Relaxed structures from a DFT study of Zr on W's site in free-standing monolayer 2H-WTe2

They can include metastable forms and reference structures, such as a clean host or a free molecule. Learned potentials proposed many of the starting structures, and made any amorphous part.

A slab (Te72W35Zr, charge +2), relaxed in r2SCAN+rVV10:
108
Lattice="21.2283 0 0 -10.6142 18.3843 0 0 0 20" pbc="T T F"
Te 0.001 2.156 8.144
Te -1.775 5.158 8.144
Te 1.778 5.157 8.145
Te -7.033 14.267 8.144
Te 7.035 14.266 8.142
Te -8.746 17.306 8.145
Te -5.258 17.344 8.146
Te 5.259 17.343 8.142
Te 8.747 17.306 8.148
Te 7.085 2.039 8.194
Te 10.616 2.049 8.175
Te 14.147 2.039 8.193
Te 5.309 5.115 8.194
Te 8.842 5.104 8.21
Te 12.389 5.104 8.21
Te 15.922 5.114 8.194
Te -3.544 8.178 8.209
Te 0.002 8.173 8.23
Te 3.547 8.178 8.207
Te 7.083 8.168 8.175
Te 10.616 8.176 8.21
Te 14.148 8.168 8.174
Te -5.303 11.225 8.209
Te -1.757 11.241 8.175
Te 1.759 11.241 8.175
Te 5.307 11.224 8.209
Te 8.84 11.231 8.193
Te 12.391 11.231 8.194
Te -3.534 14.298 8.23
Te 0.001 14.286 8.176
Te 3.537 14.297 8.23
Te -1.758 17.366 8.207
Te 1.761 17.366 8.209
Te 3.523 2.033 8.265
Te 17.71 2.033 8.265
Te 10.616 14.319 8.265
Zr 0.003 0.001 10
W 10.614 0.036 10
W 8.86 3.041 10
W 12.372 3.041 10
W 5.346 3.086 10
W 15.886 3.084 10
W -1.735 3.21 10
W 1.738 3.207 10
W -3.517 6.115 10
W 0.001 6.074 10
W 3.521 6.117 10
W 10.615 6.128 10
W 7.064 6.151 10
W 14.167 6.152 10
W -1.783 9.231 10
W 1.787 9.23 10
W 5.339 9.172 10
W 8.82 9.193 10
W 12.412 9.192 10
W 15.891 9.174 10
W -3.511 12.224 10
W 3.514 12.223 10
W 10.615 12.214 10
W -7.076 12.28 10
W 0.001 12.256 10
W 7.08 12.281 10
W -8.7 15.275 10
W -5.353 15.347 10
W -1.727 15.315 10
W 1.73 15.314 10
W 5.356 15.347 10
W 8.702 15.271 10
W -6.967 18.284 10
W 6.962 18.284 10
W -3.556 18.374 10
W 3.562 18.374 10
Te 3.523 2.033 11.736
Te 17.71 2.033 11.735
Te 10.616 14.319 11.735
Te 7.085 2.039 11.807
Te 10.616 2.049 11.825
Te 14.147 2.039 11.807
Te 5.309 5.115 11.807
Te 8.842 5.104 11.79
Te 12.389 5.104 11.79
Te 15.922 5.114 11.806
Te -3.544 8.178 11.791
Te 0.002 8.173 11.77
Te 3.547 8.178 11.793
Te 7.083 8.168 11.825
Te 10.616 8.176 11.79
Te 14.148 8.168 11.826
Te -5.303 11.225 11.791
Te -1.757 11.241 11.825
Te 1.759 11.241 11.824
Te 5.307 11.224 11.791
Te 8.84 11.231 11.807
Te 12.391 11.231 11.806
Te -3.534 14.298 11.77
Te 0.001 14.286 11.824
Te 3.537 14.297 11.77
Te -1.758 17.366 11.793
Te 1.761 17.366 11.791
Te 0.001 2.156 11.856
Te -1.775 5.158 11.856
Te 1.778 5.158 11.855
Te -7.034 14.267 11.857
Te 7.035 14.266 11.858
Te -8.746 17.306 11.856
Te -5.258 17.344 11.855
Te 5.259 17.343 11.858
Te 8.747 17.305 11.852

A slab (Te72W35Zr, charge +2, net moment 2 μB), relaxed in r2SCAN+rVV10:
108
Lattice="21.2283 0 0 -10.6142 18.3843 0 0 0 20" pbc="T T F"
Te 3.527 2.039 8.224
Te 7.081 2.041 8.202
Te 10.611 2.047 8.181
Te 14.147 2.043 8.201
Te 17.705 2.032 8.23
Te -0.003 2.181 8.172
Te 5.308 5.112 8.198
Te 8.844 5.108 8.201
Te 12.383 5.106 8.204
Te 15.919 5.112 8.201
Te -1.783 5.171 8.155
Te 1.782 5.168 8.162
Te -3.545 8.183 8.201
Te -0.001 8.183 8.218
Te 3.546 8.184 8.199
Te 7.081 8.167 8.183
Te 10.612 8.172 8.202
Te 14.148 8.171 8.182
Te -5.301 11.223 8.198
Te -1.761 11.242 8.183
Te 1.762 11.238 8.183
Te 5.3 11.221 8.2
Te 8.842 11.232 8.198
Te 12.388 11.23 8.201
Te -7.031 14.258 8.16
Te -3.526 14.292 8.217
Te -0.002 14.289 8.181
Te 3.527 14.293 8.219
Te 7.027 14.255 8.158
Te 10.61 14.313 8.229
Te -8.728 17.295 8.169
Te -5.251 17.345 8.163
Te 5.244 17.342 8.153
Te 8.725 17.296 8.173
Te -1.755 17.363 8.198
Te 1.755 17.363 8.203
Zr 0.005 -0.001 10.001
W 10.612 0.023 10
W 12.368 3.05 10
W 5.313 3.07 10
W 8.858 3.058 10
W 15.919 3.066 10
W -1.786 3.205 10
W 1.785 3.19 10
W -3.529 6.132 10
W -0.003 6.107 10
W 3.532 6.139 10
W 7.071 6.14 10
W 10.613 6.129 10
W 14.155 6.147 10
W -1.782 9.222 10
W 1.781 9.218 10
W 5.328 9.18 10
W 8.83 9.191 10
W 12.395 9.184 9.999
W 15.903 9.183 10
W -3.523 12.23 10
W 3.521 12.231 10
W 10.614 12.247 10
W -7.064 12.261 10
W 0.003 12.257 10
W 7.065 12.257 10
W -8.744 15.243 10
W 8.734 15.243 10
W -5.322 15.327 10
W -1.739 15.321 10
W 1.735 15.315 10
W 5.328 15.335 10
W -6.964 18.341 10
W 6.945 18.325 10
W -3.534 18.369 10
W 3.54 18.376 10
Te 3.527 2.039 11.775
Te 7.082 2.041 11.797
Te 10.611 2.047 11.818
Te 14.147 2.043 11.799
Te 17.705 2.032 11.77
Te -0.003 2.182 11.828
Te 5.308 5.112 11.801
Te 8.844 5.108 11.798
Te 12.383 5.106 11.795
Te 15.919 5.112 11.798
Te -1.783 5.172 11.845
Te 1.782 5.168 11.838
Te -3.545 8.183 11.798
Te -0.001 8.183 11.782
Te 3.546 8.184 11.8
Te 7.081 8.167 11.816
Te 10.612 8.172 11.797
Te 14.148 8.171 11.817
Te -5.301 11.223 11.801
Te -1.761 11.241 11.817
Te 1.762 11.238 11.817
Te 5.3 11.221 11.8
Te 8.842 11.231 11.801
Te 12.388 11.23 11.798
Te -7.031 14.258 11.839
Te -3.526 14.292 11.782
Te -0.002 14.289 11.818
Te 3.527 14.293 11.781
Te 7.028 14.255 11.841
Te 10.61 14.312 11.771
Te -8.728 17.294 11.832
Te -5.251 17.345 11.837
Te 5.243 17.342 11.847
Te 8.724 17.296 11.828
Te -1.755 17.363 11.802
Te 1.754 17.364 11.797

A slab (Te72W35Zr, net moment 2 μB), relaxed in r2SCAN+rVV10:
108
Lattice="21.2283 0 0 -10.6142 18.3843 0 0 0 20" pbc="T T F"
Te 0.003 2.162 8.142
Te -8.742 17.305 8.144
Te 3.539 2.043 8.2
Te 7.083 2.044 8.206
Te 10.614 2.045 8.198
Te 14.152 2.039 8.193
Te 17.711 2.04 8.243
Te 1.782 5.138 8.208
Te 5.312 5.112 8.206
Te 8.848 5.108 8.191
Te 12.386 5.107 8.209
Te 15.923 5.111 8.203
Te -1.778 5.16 8.158
Te -3.539 8.182 8.207
Te 0.005 8.182 8.211
Te 3.541 8.184 8.183
Te 7.078 8.169 8.199
Te 10.615 8.174 8.209
Te 14.152 8.171 8.183
Te -5.299 11.229 8.208
Te -1.763 11.239 8.184
Te 1.763 11.237 8.195
Te 5.302 11.224 8.205
Te 8.842 11.236 8.193
Te 12.388 11.235 8.203
Te -7.035 14.265 8.157
Te -3.526 14.298 8.212
Te -0.001 14.293 8.195
Te 3.528 14.294 8.207
Te 7.032 14.262 8.164
Te 10.621 14.319 8.244
Te 5.254 17.343 8.165
Te 8.748 17.307 8.175
Te -5.274 17.359 8.208
Te -1.757 17.359 8.183
Te 1.757 17.364 8.205
Zr 0.045 0.027 10
W 3.581 0.007 10
W 10.6 0.002 9.999
W 1.797 3.097 10
W 5.305 3.063 9.999
W 8.853 3.076 9.999
W 12.388 3.051 9.999
W 15.904 3.068 9.999
W -1.754 3.188 10
W -3.523 6.131 9.999
W -0.025 6.128 10
W 7.09 6.129 9.999
W 10.606 6.124 9.999
W 14.159 6.147 9.999
W 3.55 6.169 9.999
W -1.768 9.219 9.999
W 1.788 9.202 9.999
W 5.302 9.179 9.999
W 8.837 9.204 9.999
W 12.403 9.189 9.999
W 15.903 9.182 9.999
W -3.515 12.244 10
W 3.528 12.248 9.999
W 10.609 12.238 9.999
W -7.066 12.269 9.999
W -0.008 12.252 9.999
W 7.072 12.257 9.999
W -8.729 15.27 10
W -5.32 15.299 10
W -1.75 15.332 9.999
W 1.756 15.315 9.999
W 5.31 15.322 9.999
W 8.737 15.258 9.999
W 6.968 18.324 9.999
W -3.497 18.374 9.999
W 3.537 18.38 9.999
Te 3.54 2.044 11.8
Te 7.083 2.044 11.792
Te 10.614 2.045 11.799
Te 14.152 2.039 11.804
Te 17.71 2.039 11.756
Te 1.783 5.138 11.791
Te 5.312 5.112 11.792
Te 8.848 5.108 11.807
Te 12.386 5.107 11.789
Te 15.923 5.111 11.794
Te -1.778 5.16 11.841
Te -3.539 8.182 11.791
Te 0.005 8.183 11.788
Te 3.541 8.184 11.815
Te 7.078 8.169 11.799
Te 10.615 8.174 11.789
Te 14.151 8.171 11.814
Te -5.299 11.228 11.791
Te -1.763 11.239 11.815
Te 1.764 11.238 11.802
Te 5.302 11.224 11.792
Te 8.842 11.236 11.805
Te 12.388 11.234 11.795
Te -7.035 14.264 11.843
Te -3.525 14.298 11.787
Te -0.001 14.293 11.803
Te 3.529 14.294 11.79
Te 7.032 14.262 11.833
Te 10.621 14.319 11.755
Te 5.253 17.343 11.833
Te 8.747 17.307 11.824
Te -5.273 17.359 11.792
Te -1.756 17.359 11.815
Te 1.757 17.364 11.792
Te 0.002 2.162 11.858
Te -8.741 17.305 11.857

A slab (Te72W35Zr), relaxed in r2SCAN+rVV10:
108
Lattice="21.2283 0 0 -10.6142 18.3843 0 0 0 20" pbc="T T F"
Te -1.78 5.168 8.138
Te -8.766 17.316 8.111
Te 5.247 17.341 8.137
Te 3.544 2.041 8.196
Te 7.085 2.044 8.202
Te 10.61 2.043 8.195
Te 14.153 2.038 8.197
Te 0.003 2.152 8.163
Te 1.774 5.14 8.215
Te 5.308 5.108 8.207
Te 8.846 5.108 8.195
Te 12.387 5.104 8.217
Te 15.926 5.108 8.196
Te -3.542 8.179 8.219
Te 0.002 8.183 8.206
Te 3.541 8.185 8.185
Te 7.075 8.171 8.207
Te 10.613 8.168 8.196
Te 14.149 8.173 8.195
Te -5.298 11.233 8.192
Te -1.769 11.242 8.191
Te 1.763 11.237 8.205
Te 5.295 11.224 8.185
Te 8.844 11.233 8.207
Te 12.386 11.225 8.201
Te -7.069 14.28 8.214
Te -3.53 14.293 8.197
Te -0.008 14.294 8.191
Te 3.528 14.29 8.207
Te 7.048 14.276 8.214
Te 10.618 14.294 8.198
Te 8.75 17.303 8.163
Te -5.289 17.366 8.215
Te -1.764 17.356 8.191
Te 1.759 17.362 8.219
Te 17.723 2.023 8.273
W 3.538 0.007 10
W 7.108 0.001 10
W 10.595 0.009 10
W 12.381 3.041 10
W 1.812 3.091 10
W 5.31 3.055 10
W 8.853 3.073 10
W 15.898 3.077 10
W -1.728 3.227 10
W -3.521 6.109 10
W -0.048 6.132 10
W 7.082 6.123 10
W 10.605 6.132 10
W 14.171 6.14 10
W 3.55 6.171 10
W -1.762 9.218 10
W 1.782 9.193 10
W 5.295 9.198 10
W 8.851 9.189 10
W 12.38 9.181 10
W 15.904 9.203 10
W 3.543 12.243 10
W 7.045 12.224 10
W 14.166 12.227 10
W -3.533 12.25 10
W -0.011 12.262 10
W 10.624 12.256 10
W -5.286 15.307 10
W -1.762 15.318 10
W 1.749 15.3 10
W 8.839 15.267 10
W 12.38 15.316 10
W 5.28 15.359 10
W 6.953 18.265 10
Zr -10.566 18.355 10
W 3.563 18.377 10
Te 17.723 2.023 11.728
Te 3.544 2.041 11.805
Te 7.085 2.044 11.799
Te 10.61 2.043 11.806
Te 14.153 2.038 11.804
Te 0.003 2.151 11.837
Te 1.774 5.14 11.785
Te 5.308 5.108 11.794
Te 8.846 5.108 11.805
Te 12.387 5.104 11.784
Te 15.926 5.108 11.805
Te -3.542 8.179 11.782
Te 0.002 8.183 11.794
Te 3.541 8.185 11.816
Te 7.075 8.171 11.793
Te 10.613 8.168 11.805
Te 14.149 8.173 11.806
Te -5.298 11.233 11.809
Te -1.769 11.242 11.81
Te 1.763 11.237 11.795
Te 5.295 11.224 11.815
Te 8.844 11.233 11.794
Te 12.386 11.225 11.799
Te -7.069 14.28 11.787
Te -3.53 14.293 11.803
Te -0.008 14.294 11.81
Te 3.528 14.29 11.794
Te 7.048 14.277 11.787
Te 10.618 14.294 11.803
Te 8.751 17.304 11.838
Te -5.289 17.366 11.786
Te -1.764 17.356 11.809
Te 1.759 17.362 11.782
Te -1.78 5.168 11.863
Te -8.766 17.316 11.889
Te 5.247 17.341 11.863

A slab (Te72W35Zr, charge +1, net moment 3 μB), relaxed in r2SCAN+rVV10:
108
Lattice="21.2283 0 0 -10.6142 18.3843 0 0 0 20" pbc="T T F"
Te 3.528 2.036 8.226
Te 7.081 2.043 8.202
Te 10.615 2.048 8.186
Te 14.149 2.043 8.202
Te 17.702 2.038 8.227
Te 0.001 2.178 8.171
Te 5.31 5.113 8.2
Te 8.846 5.108 8.202
Te 12.384 5.107 8.202
Te 15.921 5.113 8.201
Te -1.781 5.168 8.165
Te 1.784 5.167 8.165
Te -3.544 8.185 8.198
Te 0.002 8.185 8.213
Te 3.547 8.185 8.199
Te 7.082 8.17 8.186
Te 10.615 8.172 8.202
Te 14.149 8.169 8.187
Te -5.299 11.223 8.2
Te -1.762 11.24 8.188
Te 1.764 11.24 8.185
Te 5.301 11.224 8.198
Te 8.843 11.232 8.202
Te 12.388 11.232 8.201
Te -7.03 14.258 8.165
Te -3.526 14.294 8.215
Te 0.001 14.293 8.186
Te 3.529 14.294 8.215
Te 7.033 14.26 8.164
Te 10.616 14.312 8.229
Te -8.728 17.295 8.171
Te -5.249 17.346 8.166
Te 5.253 17.347 8.165
Te 8.733 17.298 8.172
Te -1.754 17.364 8.198
Te 1.757 17.365 8.199
Zr 0.004 0.001 10.003
W 10.615 0.019 9.999
W 5.311 3.069 9.999
W 8.856 3.058 9.999
W 12.375 3.057 9.999
W 15.917 3.069 9.999
W -1.785 3.187 10
W 1.788 3.187 10
W -3.531 6.142 9.999
W 0.002 6.118 9.999
W 3.534 6.141 9.999
W 7.076 6.141 9.998
W 10.615 6.129 9.999
W 14.154 6.14 9.999
W -1.779 9.215 9.999
W 1.781 9.217 9.998
W 5.325 9.185 9.998
W 8.835 9.188 9.999
W 12.394 9.189 9.999
W 15.907 9.184 9.999
W -3.524 12.237 10
W 3.525 12.236 9.999
W 10.616 12.249 10
W -7.062 12.256 10
W 0.002 12.258 9.999
W 7.063 12.259 9.999
W -8.745 15.246 10.001
W 8.749 15.248 10.001
W -5.317 15.327 10
W -1.743 15.321 9.999
W 1.745 15.32 9.999
W 5.32 15.328 9.999
W -6.963 18.34 10.001
W 6.966 18.339 10.001
W -3.53 18.373 9.999
W 3.535 18.374 9.999
Te 3.528 2.037 11.774
Te 7.081 2.043 11.795
Te 10.615 2.048 11.811
Te 14.148 2.043 11.797
Te 17.702 2.038 11.774
Te 0.001 2.181 11.83
Te 5.31 5.113 11.797
Te 8.846 5.108 11.795
Te 12.384 5.107 11.795
Te 15.921 5.114 11.797
Te -1.781 5.169 11.834
Te 1.784 5.169 11.834
Te -3.544 8.185 11.8
Te 0.002 8.186 11.784
Te 3.547 8.185 11.798
Te 7.081 8.169 11.811
Te 10.615 8.172 11.796
Te 14.149 8.169 11.81
Te -5.299 11.223 11.799
Te -1.761 11.24 11.81
Te 1.764 11.24 11.812
Te 5.301 11.224 11.799
Te 8.842 11.232 11.797
Te 12.388 11.231 11.798
Te -7.029 14.257 11.836
Te -3.525 14.294 11.785
Te 0.001 14.293 11.811
Te 3.529 14.294 11.783
Te 7.033 14.259 11.835
Te 10.615 14.312 11.773
Te -8.726 17.294 11.833
Te -5.247 17.346 11.834
Te 5.251 17.346 11.835
Te 8.731 17.297 11.832
Te -1.753 17.364 11.799
Te 1.757 17.364 11.798

A slab (Te72W35Zr, charge +1, net moment 1 μB), relaxed in r2SCAN+rVV10:
108
Lattice="21.2283 0 0 -10.6142 18.3843 0 0 0 20" pbc="T T F"
Te 3.527 2.035 8.241
Te 7.084 2.041 8.201
Te 10.617 2.047 8.186
Te 14.148 2.04 8.197
Te 17.704 2.039 8.234
Te 0.003 2.171 8.158
Te 5.31 5.114 8.2
Te 8.846 5.107 8.204
Te 12.386 5.107 8.206
Te 15.922 5.112 8.203
Te -1.777 5.161 8.161
Te 1.782 5.163 8.157
Te -3.544 8.182 8.202
Te 0.001 8.18 8.22
Te 3.546 8.181 8.202
Te 7.082 8.171 8.187
Te 10.616 8.173 8.205
Te 14.149 8.169 8.183
Te -5.3 11.224 8.202
Te -1.761 11.239 8.184
Te 1.763 11.24 8.187
Te 5.301 11.225 8.202
Te 8.841 11.232 8.197
Te 12.388 11.233 8.203
Te -7.032 14.265 8.161
Te -3.529 14.295 8.221
Te 0.002 14.29 8.186
Te 3.529 14.293 8.213
Te 7.038 14.264 8.168
Te 10.619 14.313 8.234
Te -8.733 17.301 8.158
Te -5.251 17.345 8.157
Te 5.258 17.347 8.168
Te 8.744 17.305 8.163
Te -1.756 17.363 8.202
Te 1.758 17.362 8.203
Zr 0.013 0.007 10.001
W 10.614 0.019 10
W 5.324 3.075 10
W 8.858 3.054 10
W 12.378 3.054 10
W 15.907 3.067 10
W -1.776 3.189 10
W 1.772 3.197 10
W -3.524 6.135 10
W 0.005 6.103 10
W 3.528 6.132 10
W 7.074 6.143 10
W 10.614 6.129 10
W 14.157 6.145 10
W -1.781 9.218 10
W 1.783 9.217 10
W 5.324 9.183 10
W 8.835 9.192 10
W 12.401 9.187 10
W 15.902 9.181 10
W -3.521 12.232 10
W 3.524 12.238 10
W 10.61 12.243 10
W -7.062 12.265 10
W -0.001 12.255 10
W 7.069 12.257 10
W -8.74 15.252 10
W -5.327 15.337 10
W -1.739 15.319 10
W 1.746 15.315 10
W 5.317 15.326 10
W 8.753 15.262 10
W -6.959 18.32 10
W 6.979 18.333 10
W -3.539 18.372 10
W 3.536 18.378 10
Te 3.527 2.036 11.758
Te 7.084 2.041 11.798
Te 10.617 2.047 11.813
Te 14.148 2.04 11.803
Te 17.704 2.039 11.766
Te 0.003 2.172 11.842
Te 5.31 5.114 11.8
Te 8.846 5.107 11.795
Te 12.386 5.107 11.794
Te 15.922 5.112 11.796
Te -1.777 5.162 11.839
Te 1.782 5.164 11.843
Te -3.544 8.182 11.798
Te 0.001 8.18 11.78
Te 3.546 8.181 11.797
Te 7.081 8.171 11.812
Te 10.616 8.173 11.794
Te 14.149 8.169 11.816
Te -5.3 11.223 11.798
Te -1.761 11.239 11.815
Te 1.763 11.24 11.813
Te 5.302 11.225 11.798
Te 8.841 11.232 11.802
Te 12.388 11.233 11.796
Te -7.032 14.265 11.839
Te -3.529 14.295 11.779
Te 0.002 14.29 11.814
Te 3.529 14.293 11.787
Te 7.038 14.264 11.831
Te 10.618 14.313 11.766
Te -8.732 17.301 11.843
Te -5.251 17.345 11.843
Te 5.257 17.347 11.832
Te 8.744 17.304 11.838
Te -1.756 17.363 11.798
Te 1.758 17.362 11.797

A slab (Te72W35Zr, charge +1, net moment 3 μB), relaxed in HSE06:
108
Lattice="21.1208 0 0 -10.5604 18.2912 0 0 0 20" pbc="T T F"
Te 3.513 2.028 8.238
Te 7.048 2.03 8.204
Te 10.561 2.037 8.191
Te 14.074 2.03 8.204
Te 17.609 2.028 8.239
Te 0 2.171 8.178
Te -1.772 5.145 8.163
Te 1.773 5.145 8.162
Te 5.282 5.088 8.204
Te 8.801 5.08 8.207
Te 12.322 5.08 8.207
Te 15.84 5.088 8.204
Te -3.527 8.142 8.203
Te 0 8.143 8.219
Te 3.528 8.142 8.203
Te 7.045 8.127 8.19
Te 10.561 8.13 8.207
Te 14.077 8.127 8.191
Te -5.273 11.165 8.203
Te -1.753 11.182 8.191
Te 1.754 11.182 8.191
Te 5.273 11.165 8.202
Te 8.795 11.173 8.203
Te 12.327 11.173 8.204
Te -6.991 14.184 8.162
Te -3.509 14.22 8.219
Te 0 14.219 8.191
Te 3.509 14.22 8.218
Te 6.991 14.184 8.161
Te 10.561 14.234 8.238
Te -8.68 17.205 8.176
Te 8.681 17.205 8.176
Te -5.219 17.254 8.163
Te -1.745 17.275 8.203
Te 1.746 17.275 8.203
Te 5.22 17.254 8.162
Zr 0 -0.001 10.003
W 10.561 0.018 10
W 8.81 3.04 10
W 12.312 3.04 10
W 5.295 3.058 10.001
W 15.826 3.057 10.001
W -1.776 3.186 10.001
W 1.777 3.186 10.001
W -3.51 6.108 10.001
W 0 6.084 10
W 3.512 6.108 10
W 7.038 6.109 10
W 10.561 6.097 10
W 14.084 6.109 10.001
W 5.297 9.136 10
W 8.789 9.142 10
W 12.333 9.142 10
W 15.825 9.136 10
W -1.771 9.167 10
W 1.772 9.167 10
W -7.026 12.197 10
W -3.507 12.174 10
W 0.001 12.194 10
W 3.508 12.173 10
W 7.027 12.197 9.999
W 10.561 12.176 10
W -8.688 15.161 10.001
W -5.292 15.249 10.001
W -1.736 15.242 10
W 1.737 15.242 10
W 5.293 15.249 9.999
W 8.689 15.16 10
W -6.915 18.236 10.001
W 6.915 18.236 10.001
W -3.515 18.278 10
W 3.516 18.278 10
Te 3.513 2.028 11.764
Te 7.048 2.03 11.797
Te 10.561 2.037 11.81
Te 14.074 2.029 11.797
Te 17.609 2.028 11.763
Te 0.001 2.173 11.825
Te -1.772 5.146 11.839
Te 1.773 5.146 11.839
Te 5.282 5.089 11.797
Te 8.8 5.081 11.794
Te 12.321 5.08 11.794
Te 15.84 5.088 11.797
Te -3.527 8.142 11.797
Te 0.001 8.143 11.782
Te 3.528 8.142 11.797
Te 7.045 8.127 11.81
Te 10.561 8.13 11.793
Te 14.077 8.127 11.81
Te -5.272 11.165 11.797
Te -1.753 11.182 11.809
Te 1.754 11.182 11.809
Te 5.274 11.165 11.797
Te 8.795 11.173 11.796
Te 12.327 11.173 11.797
Te -6.991 14.183 11.839
Te -3.508 14.22 11.782
Te 0.001 14.219 11.809
Te 3.509 14.22 11.781
Te 6.991 14.183 11.838
Te 10.56 14.235 11.762
Te -8.679 17.204 11.827
Te 8.679 17.203 11.826
Te -5.218 17.254 11.838
Te -1.745 17.275 11.797
Te 1.746 17.275 11.797
Te 5.219 17.253 11.838

A slab (Te72W35Zr, charge +1, net moment 1 μB), relaxed in HSE06:
108
Lattice="21.1208 0 0 -10.5604 18.2912 0 0 0 20" pbc="T T F"
Te 3.512 2.028 8.243
Te 7.048 2.028 8.202
Te 10.56 2.037 8.19
Te 14.073 2.029 8.203
Te 17.609 2.027 8.246
Te -0.001 2.166 8.169
Te -1.77 5.142 8.156
Te 1.769 5.141 8.157
Te 5.281 5.088 8.206
Te 8.799 5.08 8.21
Te 12.322 5.08 8.209
Te 15.84 5.089 8.204
Te -3.527 8.14 8.206
Te 0.001 8.139 8.223
Te 3.528 8.139 8.206
Te 7.045 8.126 8.187
Te 10.56 8.13 8.209
Te 14.076 8.127 8.19
Te -5.273 11.166 8.207
Te -1.753 11.181 8.192
Te 1.754 11.181 8.19
Te 5.275 11.164 8.205
Te 8.795 11.173 8.206
Te 12.328 11.173 8.201
Te -6.993 14.187 8.163
Te -3.509 14.22 8.218
Te 0 14.218 8.191
Te 3.511 14.22 8.222
Te 6.991 14.187 8.154
Te 10.559 14.235 8.243
Te -8.687 17.209 8.17
Te 8.683 17.207 8.166
Te -5.222 17.254 8.164
Te -1.746 17.275 8.207
Te 1.747 17.276 8.205
Te 5.222 17.253 8.155
W 10.562 0.021 10.001
Zr 21.112 0.002 9.998
W 8.808 3.037 10.001
W 12.31 3.037 10.001
W 5.301 3.056 10.001
W 15.82 3.06 10
W -1.77 3.193 10
W 1.773 3.191 10.001
W -3.505 6.102 10.001
W -0.002 6.072 10.001
W 3.504 6.102 10.001
W 7.036 6.113 10.001
W 10.561 6.096 10.001
W 14.085 6.111 10.001
W 5.302 9.133 10.001
W 8.784 9.141 10.001
W 12.334 9.144 10.001
W 15.824 9.134 10.001
W -1.772 9.167 10.001
W 1.773 9.168 10.001
W -7.03 12.198 10.001
W -3.505 12.175 10.001
W 0.002 12.193 10.001
W 3.507 12.171 10
W 7.027 12.205 10
W 10.565 12.172 10
W -8.688 15.171 10
W -5.291 15.248 10.001
W -1.737 15.239 10.001
W 1.735 15.242 10
W 8.681 15.16 9.999
W 5.301 15.255 9.999
W -6.923 18.23 10.001
W 6.909 18.225 9.999
W -3.518 18.28 10.001
W 3.523 18.276 10
Te 3.511 2.028 11.758
Te 7.048 2.028 11.801
Te 10.56 2.037 11.812
Te 14.073 2.028 11.798
Te 17.61 2.026 11.754
Te -0.001 2.164 11.83
Te -1.77 5.141 11.846
Te 1.769 5.14 11.845
Te 5.28 5.088 11.796
Te 8.799 5.08 11.793
Te 12.322 5.08 11.793
Te 15.84 5.089 11.798
Te -3.527 8.14 11.797
Te 0.001 8.139 11.779
Te 3.528 8.14 11.796
Te 7.045 8.127 11.815
Te 10.56 8.131 11.793
Te 14.076 8.127 11.812
Te -5.273 11.166 11.796
Te -1.752 11.181 11.81
Te 1.755 11.181 11.812
Te 5.275 11.165 11.795
Te 8.794 11.174 11.795
Te 12.328 11.173 11.801
Te -6.994 14.187 11.838
Te -3.509 14.22 11.784
Te 0.001 14.218 11.81
Te 3.512 14.221 11.778
Te 6.992 14.188 11.843
Te 10.558 14.237 11.756
Te -8.689 17.209 11.829
Te 8.683 17.207 11.831
Te -5.223 17.254 11.838
Te -1.746 17.274 11.796
Te 1.748 17.276 11.796
Te 5.222 17.253 11.844

A slab (Te72W35Zr, net moment 2 μB), relaxed in HSE06:
108
Lattice="21.1208 0 0 -10.5604 18.2912 0 0 0 20" pbc="T T F"
Te 3.523 2.034 8.195
Te 7.046 2.034 8.212
Te 10.558 2.035 8.204
Te 14.078 2.027 8.197
Te 0.002 2.157 8.15
Te -1.771 5.139 8.155
Te 1.772 5.112 8.215
Te 5.284 5.085 8.212
Te 8.803 5.082 8.193
Te 12.322 5.079 8.213
Te 15.841 5.087 8.206
Te -3.522 8.14 8.212
Te 0.005 8.142 8.214
Te 3.523 8.142 8.185
Te 7.041 8.126 8.204
Te 10.56 8.131 8.214
Te 14.079 8.128 8.188
Te -5.272 11.171 8.212
Te -1.755 11.181 8.188
Te 1.754 11.179 8.201
Te 5.273 11.165 8.209
Te 8.795 11.178 8.197
Te 12.326 11.175 8.206
Te -6.995 14.188 8.154
Te -3.507 14.225 8.214
Te -0.002 14.221 8.201
Te 3.509 14.22 8.211
Te 6.989 14.186 8.163
Te -8.691 17.214 8.15
Te 8.696 17.214 8.186
Te -5.247 17.27 8.215
Te -1.748 17.271 8.186
Te 1.745 17.276 8.209
Te 5.22 17.251 8.163
Te 17.619 2.03 8.252
Te 10.567 14.243 8.252
Zr 0.047 0.026 9.999
W 3.565 0.019 10.001
W 10.545 0.001 10.001
W 5.272 3.044 10.001
W 12.325 3.034 10
W 1.798 3.077 10.001
W 8.807 3.063 10.001
W 15.817 3.057 10
W -1.746 3.188 10
W -3.505 6.097 10
W -0.031 6.099 10
W 3.532 6.141 10.001
W 7.056 6.096 10.001
W 10.551 6.092 10.001
W 14.086 6.115 10
W 5.273 9.132 10.001
W 12.339 9.142 10
W 15.822 9.135 10
W -1.759 9.171 10
W 1.78 9.152 10
W 8.79 9.157 10
W -7.032 12.207 10
W -3.497 12.183 10
W -0.009 12.189 10
W 3.511 12.185 10
W 7.033 12.196 10
W 10.556 12.169 10
W -8.672 15.184 10
W -5.294 15.215 10
W 1.748 15.239 10
W 5.281 15.243 10
W 8.679 15.169 10
W -1.744 15.256 10.001
W 6.916 18.223 10
W -3.477 18.28 10.001
W 3.518 18.284 10
Te 17.619 2.03 11.748
Te 10.567 14.243 11.747
Te 3.523 2.034 11.807
Te 7.046 2.034 11.789
Te 10.558 2.035 11.797
Te 14.078 2.027 11.804
Te 0.002 2.156 11.85
Te -1.771 5.139 11.846
Te 1.772 5.112 11.786
Te 5.284 5.085 11.789
Te 8.803 5.082 11.808
Te 12.322 5.079 11.787
Te 15.841 5.087 11.795
Te -3.522 8.14 11.789
Te 0.005 8.141 11.787
Te 3.523 8.142 11.816
Te 7.041 8.126 11.797
Te 10.56 8.131 11.787
Te 14.079 8.128 11.813
Te -5.272 11.171 11.789
Te -1.755 11.181 11.813
Te 1.754 11.179 11.8
Te 5.273 11.165 11.792
Te 8.794 11.178 11.804
Te 12.326 11.175 11.795
Te -6.995 14.188 11.846
Te -3.507 14.225 11.787
Te -0.002 14.221 11.8
Te 3.509 14.22 11.79
Te 6.99 14.187 11.837
Te -8.692 17.214 11.85
Te 8.696 17.215 11.814
Te -5.248 17.27 11.786
Te -1.748 17.271 11.816
Te 1.746 17.276 11.792
Te 5.22 17.251 11.837
